Relaxed structures: Fm-3m Co2MnSi(110) on Pm-3m ScAl3(110)

1 cell of Co2MnSi(110) on 1 of ScAl3(110), with [1-10] along [001]; the film is strained by +3.5% and +3.5% in the plane and −3.9% along its normal. The learned potential PET-MAD placed the film on the substrate, for up to three pairs of terminations. DFT then relaxed up to 6 Å on each side of the interface, with the rest of the substrate held and the rest of the film rigid, and the same atoms of each slab alone.

The interface (12 Al, 12 Co, 6 Mn, 4 Sc and 6 Si atoms), relaxed in r2SCAN+rVV10:
40
Lattice="4.0794 0 0 0 5.7692 0 0 0 35.84" pbc="T T F"
Al 2.04 1.375 7.132
Al 2.039 4.391 7.132
Al 4.075 5.769 8.325
Sc 4.078 2.884 8.555
Al 2.039 1.429 9.944
Al 2.04 4.341 9.944
Sc 4.077 0.001 11.396
Al 4.078 2.884 11.41
Al 2.038 1.431 12.879
Al 2.038 4.337 12.878
Sc 4.078 2.883 14.309
Al 4.078 5.768 14.277
Al 2.038 1.443 15.746
Al 2.038 4.323 15.745
Sc 4.078 5.766 17.176
Al 4.079 2.881 17.258
Mn 2.039 2.874 19.101
Co 0 1.424 19.279
Co 0 4.328 19.279
Si 2.039 5.76 19.366
Co 2.04 1.443 21.18
Si 0 2.876 21.203
Co 2.04 4.308 21.179
Mn 0 5.76 21.21
Co 0 1.453 23.119
Mn 2.04 2.876 23.128
Co 0 4.298 23.119
Si 2.04 5.76 23.117
Co 2.04 1.433 25.054
Si 0 2.875 25.054
Co 2.04 4.318 25.054
Mn 0 5.76 25.054
Co 0 1.433 26.948
Mn 2.04 2.875 26.948
Co 0 4.318 26.948
Si 2.04 5.76 26.948
Co 2.04 1.433 28.842
Si 0 2.875 28.842
Co 2.04 4.318 28.842
Mn 0 5.76 28.842

The slab of Pm-3m ScAl3(110) alone (12 Al and 4 Sc atoms), relaxed in r2SCAN+rVV10:
16
Lattice="4.0794 0 0 0 5.7692 0 0 0 24" pbc="T T F"
Al 2.04 1.375 6.962
Al 2.039 4.391 6.961
Al 4.075 5.769 8.154
Sc 4.078 2.884 8.384
Al 2.039 1.429 9.774
Al 2.04 4.341 9.774
Sc 4.077 0.001 11.226
Al 4.078 2.884 11.239
Al 2.038 1.428 12.714
Al 2.038 4.342 12.714
Al 4.079 0 14.137
Sc 4.079 2.885 14.094
Al 2.039 1.448 15.626
Al 2.039 4.321 15.625
Sc 0 0 17.026
Al 0 2.885 17.017

The strained slab of Fm-3m Co2MnSi(110) alone (12 Co, 6 Mn and 6 Si atoms), relaxed in r2SCAN+rVV10:
24
Lattice="4.0794 0 0 0 5.7692 0 0 0 23.04" pbc="T T F"
Mn 2.044 2.865 6.626
Co 0.004 1.334 6.652
Co 0.004 4.395 6.652
Si 2.044 5.749 6.807
Co 2.044 1.428 8.613
Si 0.004 2.865 8.557
Co 2.044 4.301 8.613
Mn 0.004 5.749 8.63
Co 0.004 1.451 10.535
Mn 2.044 2.865 10.542
Co 0.004 4.278 10.535
Si 2.044 5.749 10.539
Co 2.044 1.422 12.467
Si 0.004 2.865 12.467
Co 2.044 4.307 12.467
Mn 0.004 5.749 12.467
Co 0.004 1.422 14.361
Mn 2.044 2.865 14.361
Co 0.004 4.307 14.361
Si 2.044 5.749 14.361
Co 2.044 1.422 16.255
Si 0.004 2.865 16.255
Co 2.044 4.307 16.255
Mn 0.004 5.749 16.255

The slab of Pm-3m ScAl3(110) alone (12 Al and 4 Sc atoms), relaxed in r2SCAN+rVV10:
16
Lattice="4.0794 0 0 0 5.7692 0 0 0 24" pbc="T T F"
Sc 4.077 0.005 6.96
Al 0 2.89 6.993
Al 2.04 1.46 8.368
Al 2.04 4.316 8.367
Al 4.079 0.001 9.855
Sc 4.079 2.886 9.925
Al 2.04 1.436 11.307
Al 2.041 4.336 11.304
Sc 0.001 0 12.771
Al 0.001 2.885 12.79
Al 2.04 1.423 14.235
Al 2.04 4.346 14.235
Sc 0.001 2.885 15.629
Al 0 0 15.837
Al 2.04 1.384 17.035
Al 2.04 4.384 17.035
